Relaxed surfaces of CaOCl (C2/m)

Miller indices refer to the conventional cell with roughly a = 6.2 Å, b = 4.4 Å, c = 8.6 Å, beta = 93.5°. A slab's termination, or an adsorbate's site, needn't be the most stable one. Unless it was free, the lattice is the bulk crystal's, which may come from another functional.

A (001) slab (4 Ca, 4 Cl and 4 O atoms), relaxed in r2SCAN+rVV10:
12
Lattice="3.7835 0 0 1.2466 3.5722 0 0 0 29.2298" pbc="T T F"
Cl 3.783 2.686 7.489
Ca 0.689 0.49 8.907
O 2.545 0.893 10.34
O 1.681 2.109 10.34
Ca 3.538 2.512 11.771
Cl 0.447 0.318 13.18
Cl 3.356 2.384 16.05
Ca 0.266 0.189 17.458
O 2.122 0.592 18.89
O 1.259 1.809 18.89
Ca 3.114 2.212 20.323
Cl 0.021 0.015 21.741
